Relaxed structures from a DFT study of a free-standing (101) film of 12 cation layers cut from polar orthorhombic (Pca21) Hf0.5Zr0.5O2; polar axis c, Hf and Zr in alternate planes, 1×2 cell, with 1 × (O²⁻ added on the positive face and O²⁻ taken off on the negative face) per 74 Å² cell

They can include metastable forms, forms that only their symmetry keeps from distorting, and reference structures, such as a clean host or a free molecule. Many lattices were held, and may come from another functional. Learned potentials proposed many of the starting structures, and made any amorphous part.

A film (24 Hf, 96 O and 24 Zr atoms), relaxed in r2SCAN+rVV10:
144
Lattice="5.0387 0 0 0 14.6084 0 0 0 35.8" pbc="T T F"
O 1.672 5.773 6.977
O 4.337 8.026 7.57
O 1.909 9.401 7.793
O 2.089 2.135 7.873
O 4.355 10.85 7.918
Zr 1.193 4.18 8.007
Hf 1.097 7.469 7.985
O 4.404 3.499 8.099
O 2.175 13.029 8.119
Hf 1.33 0.305 8.327
Zr 1.166 11.242 8.318
O 4.713 13.876 8.329
Zr 3.671 9.253 9.05
O 0.386 5.888 9.137
Zr 3.61 2.322 9.584
O 2.626 7.305 9.602
Hf 3.645 12.915 9.739
O 2.644 0.261 9.849
O 2.27 4.053 9.764
O 2.597 11.041 9.834
O 0.361 1.36 9.857
O 0.41 8.642 9.865
Hf 3.731 5.624 10.113
O 0.17 11.624 10.221
O 4.618 3.891 10.803
Zr 1.368 7.647 11.407
O 2.802 9.207 11.502
O 4.639 13.922 11.482
Zr 1.309 0.346 11.562
O 2.729 2.12 11.554
O 2.36 12.91 11.559
O 2.295 5.613 11.725
O 4.591 6.641 11.685
Hf 1.487 10.941 11.651
Hf 1.34 3.727 11.782
O 0.403 9.366 12.468
O 0.405 2.022 12.57
Zr 3.728 13.031 13.22
O 0.422 11.982 13.297
O 2.336 0.179 13.365
O 0.374 4.68 13.439
Zr 3.667 5.738 13.383
O 2.258 7.466 13.397
O 2.783 11.01 13.371
Hf 3.674 1.842 13.534
O 2.711 3.72 13.515
Hf 3.684 9.095 13.455
O 4.701 0.093 14.215
O 4.631 7.435 14.331
Zr 1.341 11.126 15.03
Zr 1.321 3.828 15.143
O 2.731 12.885 15.131
O 4.635 2.758 15.22
O 2.696 5.596 15.235
O 2.305 9.148 15.238
O 4.643 10.1 15.182
O 2.308 1.806 15.287
Hf 1.342 7.26 15.344
Hf 1.358 14.517 15.32
O 0.359 12.803 16.041
O 0.338 5.528 16.097
Zr 3.691 1.928 16.924
Zr 3.685 9.258 16.885
O 0.371 0.84 16.99
O 2.307 3.7 17.02
O 0.387 8.207 17.029
O 2.297 11.009 16.966
O 2.72 7.254 17.095
Hf 3.678 12.63 17.112
O 2.72 14.517 17.078
Hf 3.671 5.354 17.174
O 4.674 3.622 17.895
O 4.662 10.931 17.896
Zr 1.332 0.027 18.709
Zr 1.339 7.37 18.739
O 2.707 1.804 18.807
O 4.647 6.29 18.838
O 2.721 9.129 18.809
O 4.651 13.566 18.804
O 2.301 5.353 18.922
O 2.31 12.632 18.89
Hf 1.346 3.457 18.972
Hf 1.348 10.756 18.952
O 0.345 1.718 19.675
O 0.354 9.044 19.723
Zr 3.698 12.743 20.522
O 0.37 4.381 20.648
Zr 3.69 5.471 20.558
O 2.312 7.245 20.642
O 0.389 11.692 20.647
O 2.316 14.516 20.602
Hf 3.673 1.554 20.745
O 2.721 3.45 20.725
O 2.718 10.75 20.73
Hf 3.681 8.876 20.788
O 4.679 7.145 21.521
O 4.681 14.44 21.491
O 4.662 2.456 22.423
Zr 1.339 3.573 22.372
O 2.701 5.341 22.449
Zr 1.347 10.872 22.386
O 2.728 12.644 22.429
O 2.293 1.556 22.502
O 4.642 9.82 22.48
Hf 1.364 14.269 22.538
Hf 1.34 6.978 22.611
O 2.302 8.87 22.577
O 0.33 5.241 23.345
O 0.363 12.57 23.324
Zr 3.693 1.712 24.11
O 2.351 3.424 24.233
Zr 3.679 9.012 24.208
O 0.398 0.571 24.255
O 0.321 7.877 24.261
O 2.318 10.806 24.294
O 2.769 14.311 24.323
Hf 3.659 5.05 24.43
O 2.712 6.954 24.388
Hf 3.697 12.388 24.396
O 4.727 3.282 25.095
O 4.699 10.689 25.184
Zr 1.325 14.405 25.874
Zr 1.291 7.067 25.983
O 2.763 1.6 26.113
O 4.626 5.9 26.147
O 2.625 8.896 26.056
O 4.692 13.281 26.057
O 2.228 5.051 26.175
O 2.305 12.493 26.228
Hf 1.283 3.232 26.411
Hf 1.311 10.565 26.403
O 0.25 8.767 26.927
O 0.492 1.268 27.03
Hf 3.754 1.754 27.841
O 4.906 3.638 27.818
O 2.227 7.035 27.766
Zr 3.76 12.476 27.758
Zr 3.617 5.311 27.855
Hf 3.588 8.547 27.897
O 0.411 11.569 27.942
O 2.905 10.488 28.068
O 2.487 3.3 28.171
O 3.393 14.426 28.387
O 4.393 6.845 28.823

A film (24 Hf, 96 O and 24 Zr atoms), relaxed in r2SCAN+rVV10:
144
Lattice="5.0387 0 0 0 14.6084 0 0 0 35.8" pbc="T T F"
O 1.659 13.353 6.988
O 1.912 5.963 7.087
O 4.327 1.111 7.681
O 1.917 2.344 7.791
O 2.198 9.509 7.841
Hf 1.068 0.436 8.048
Zr 1.235 4.294 8.021
O 4.458 10.973 7.997
Zr 1.216 11.708 7.954
Hf 1.491 7.619 8.169
O 4.329 4.022 8.34
O 0.362 13.362 9.109
O 0.533 6.126 9.21
Zr 3.626 2.183 9.264
Zr 3.661 9.72 9.446
O 2.874 7.47 9.539
O 2.628 0.147 9.618
O 0.363 8.666 9.63
O 2.284 11.468 9.686
O 2.229 4.001 9.756
O 0.391 1.462 9.944
Hf 3.814 5.506 10.006
Hf 3.719 13.029 10.088
O 4.633 11.266 10.707
O 4.61 4.06 11.028
Zr 1.359 0.387 11.435
Zr 1.324 7.622 11.372
O 2.693 9.385 11.367
O 2.789 2.014 11.453
O 2.306 5.658 11.589
O 4.579 6.745 11.633
Hf 1.409 3.687 11.741
Hf 1.343 11.025 11.705
O 2.29 12.942 11.696
O 4.583 13.999 11.677
O 0.374 9.299 12.42
O 0.464 2.028 12.594
Zr 3.71 5.723 13.27
O 2.272 7.505 13.291
O 2.289 0.185 13.37
O 2.756 3.71 13.422
O 0.465 4.771 13.439
O 2.706 10.979 13.42
O 0.373 11.959 13.369
Zr 3.677 13.031 13.351
Hf 3.691 1.815 13.471
Hf 3.674 9.103 13.456
O 4.629 0.113 14.324
O 4.627 7.428 14.3
Zr 1.341 3.827 15.091
Zr 1.321 11.101 15.088
O 4.634 2.795 15.188
O 2.735 5.597 15.155
O 2.298 9.108 15.24
O 4.627 10.054 15.155
O 2.689 12.873 15.18
O 2.31 1.829 15.253
Hf 1.342 7.226 15.301
Hf 1.345 14.55 15.32
O 0.336 12.804 16.048
O 0.377 5.524 16.104
Zr 3.692 1.941 16.884
Zr 3.684 9.219 16.885
O 0.386 0.874 16.998
O 2.314 3.707 16.986
O 0.387 8.177 16.999
O 2.305 10.984 16.977
Hf 3.684 5.346 17.135
O 2.719 7.228 17.07
Hf 3.674 12.627 17.135
O 2.721 14.525 17.069
O 4.674 3.619 17.884
O 4.675 10.908 17.87
Zr 1.337 0.036 18.702
Zr 1.339 7.342 18.718
O 2.718 1.807 18.787
O 4.643 6.281 18.822
O 2.721 9.104 18.8
O 4.653 13.564 18.802
Hf 1.351 3.453 18.947
O 2.306 5.341 18.9
O 2.31 12.622 18.889
Hf 1.348 10.736 18.952
O 0.359 1.717 19.678
O 0.35 9.024 19.703
Zr 3.69 5.456 20.54
Zr 3.699 12.737 20.521
O 0.377 4.377 20.633
O 2.308 7.227 20.628
O 0.385 11.675 20.636
O 2.322 14.512 20.591
Hf 3.677 1.552 20.729
O 2.725 3.443 20.711
O 2.717 10.734 20.721
Hf 3.68 8.856 20.778
O 4.677 7.132 21.511
O 4.683 14.432 21.483
O 4.662 2.45 22.413
Zr 1.342 3.563 22.356
O 2.704 5.328 22.438
Zr 1.346 10.858 22.378
O 2.725 12.633 22.417
O 2.295 1.548 22.489
O 4.643 9.804 22.467
Hf 1.366 14.262 22.528
Hf 1.34 6.962 22.6
O 2.302 8.855 22.566
O 0.332 5.228 23.335
O 0.361 12.558 23.31
Zr 3.694 1.702 24.098
O 0.4 0.56 24.244
O 2.35 3.412 24.222
Zr 3.679 8.997 24.197
O 0.322 7.864 24.251
O 2.32 10.793 24.283
O 2.771 14.299 24.311
Hf 3.66 5.037 24.418
O 2.712 6.941 24.377
Hf 3.699 12.375 24.386
O 4.726 3.27 25.086
O 4.702 10.676 25.172
Zr 1.327 14.392 25.863
Zr 1.292 7.055 25.974
O 2.627 8.884 26.046
O 4.694 13.266 26.046
O 2.765 1.585 26.102
O 4.627 5.888 26.136
O 2.229 5.039 26.165
O 2.307 12.479 26.217
Hf 1.285 3.218 26.399
Hf 1.312 10.552 26.394
O 0.252 8.755 26.919
O 0.494 1.254 27.019
Zr 3.761 12.462 27.749
Hf 3.756 1.741 27.83
O 4.908 3.624 27.806
Zr 3.619 5.298 27.843
O 2.228 7.022 27.757
Hf 3.59 8.533 27.888
O 0.413 11.556 27.932
O 2.906 10.475 28.06
O 2.489 3.286 28.159
O 3.395 14.412 28.377
O 4.395 6.831 28.812

A film (24 Hf, 96 O and 24 Zr atoms), relaxed in r2SCAN+rVV10:
144
Lattice="5.0387 0 0 0 14.6084 0 0 0 35.8" pbc="T T F"
O 1.585 13.54 7.01
O 4.198 8.688 7.656
O 5.021 2.248 7.774
O 1.798 9.832 7.828
O 2.456 2.239 7.935
O 2.666 5.248 7.857
Zr 1.132 11.874 8.013
Hf 1.27 0.601 8.151
Hf 0.877 8.019 8.175
Zr 1.194 4.007 8.285
O 4.225 11.559 8.277
O 0.213 6.031 8.503
Zr 3.51 9.712 9.288
O 0.56 13.546 9.307
O 2.885 0.169 9.514
Zr 3.75 2.181 9.513
Hf 3.566 5.708 9.639
O 2.503 7.54 9.584
O 2.185 11.436 9.742
O 2.452 3.847 9.888
O 0.261 8.758 9.921
O 0.575 1.394 9.988
Hf 3.806 12.907 10.026
O 4.938 3.974 10.081
O 4.612 11.29 10.863
Zr 1.39 0.243 11.443
O 4.625 6.585 11.408
Zr 1.332 7.647 11.422
O 2.736 9.386 11.398
O 2.821 1.95 11.521
O 2.288 5.636 11.514
Hf 1.386 3.633 11.682
Hf 1.372 11.008 11.714
O 2.351 12.934 11.65
O 4.595 14.017 11.706
O 0.411 2.041 12.511
O 0.438 9.327 12.538
O 0.367 4.658 13.247
Zr 3.685 5.755 13.152
O 2.735 3.716 13.341
O 2.323 7.497 13.281
Zr 3.705 13.017 13.332
O 2.27 0.151 13.383
Hf 3.687 9.139 13.432
O 2.74 11.008 13.428
O 0.436 12.022 13.411
Hf 3.682 1.789 13.486
O 4.682 7.389 14.165
O 4.625 0.128 14.341
Zr 1.332 3.837 15.013
O 2.707 5.596 15.08
Zr 1.336 11.105 15.083
O 2.291 1.841 15.221
O 4.621 2.816 15.161
O 2.317 9.106 15.219
O 4.636 10.061 15.164
O 2.721 12.868 15.188
Hf 1.347 7.232 15.262
Hf 1.349 14.532 15.32
O 0.345 5.507 15.997
O 0.362 12.813 16.078
Zr 3.686 1.95 16.858
O 2.293 3.719 16.931
Zr 3.686 9.223 16.874
O 0.386 0.895 16.985
O 2.713 7.217 17.033
O 0.376 8.151 16.955
O 2.305 10.978 16.974
Hf 3.673 5.341 17.077
Hf 3.675 12.631 17.125
O 2.724 14.539 17.054
O 4.657 3.63 17.855
O 4.671 10.91 17.865
Zr 1.333 0.046 18.68
Zr 1.335 7.337 18.687
O 2.712 1.823 18.758
O 4.644 6.267 18.771
O 2.714 9.096 18.779
O 4.648 13.581 18.793
Hf 1.341 3.461 18.911
O 2.302 5.342 18.86
Hf 1.348 10.738 18.937
O 2.306 12.629 18.871
O 0.355 1.73 19.657
O 0.341 9.018 19.666
Zr 3.686 5.456 20.5
Zr 3.697 12.744 20.502
O 0.375 4.383 20.602
O 2.305 7.224 20.598
O 0.381 11.678 20.617
O 2.317 14.522 20.569
Hf 3.673 1.561 20.705
O 2.721 3.451 20.679
O 2.713 10.734 20.699
Hf 3.676 8.855 20.753
O 4.678 7.129 21.474
O 4.676 14.443 21.467
Zr 1.34 3.569 22.326
O 4.655 2.461 22.389
O 2.704 5.331 22.407
O 4.643 9.802 22.44
Zr 1.342 10.862 22.357
O 2.72 12.639 22.395
O 2.29 1.557 22.464
O 2.301 8.854 22.54
Hf 1.361 14.27 22.507
Hf 1.338 6.962 22.571
O 0.331 5.231 23.309
O 0.357 12.564 23.286
Zr 3.69 1.709 24.073
O 0.398 0.568 24.224
O 2.347 3.419 24.195
O 0.317 7.863 24.222
Zr 3.678 8.999 24.171
O 2.317 10.797 24.257
O 2.767 14.307 24.288
Hf 3.657 5.041 24.391
O 2.708 6.942 24.351
Hf 3.694 12.381 24.361
O 4.722 3.275 25.065
O 4.698 10.68 25.143
Zr 1.325 14.399 25.843
Zr 1.288 7.056 25.947
O 2.622 8.886 26.019
O 4.69 13.273 26.021
O 2.759 1.594 26.078
O 2.225 5.042 26.142
O 4.623 5.891 26.113
O 2.302 12.484 26.19
Hf 1.279 3.225 26.378
Hf 1.308 10.554 26.366
O 0.246 8.758 26.889
O 0.49 1.258 27.002
O 2.223 7.027 27.73
Zr 3.755 12.467 27.719
Hf 3.749 1.746 27.806
O 4.903 3.629 27.787
Zr 3.615 5.302 27.82
Hf 3.585 8.537 27.862
O 0.407 11.559 27.902
O 2.901 10.479 28.03
O 2.484 3.292 28.139
O 3.384 14.416 28.347
O 4.387 6.837 28.79
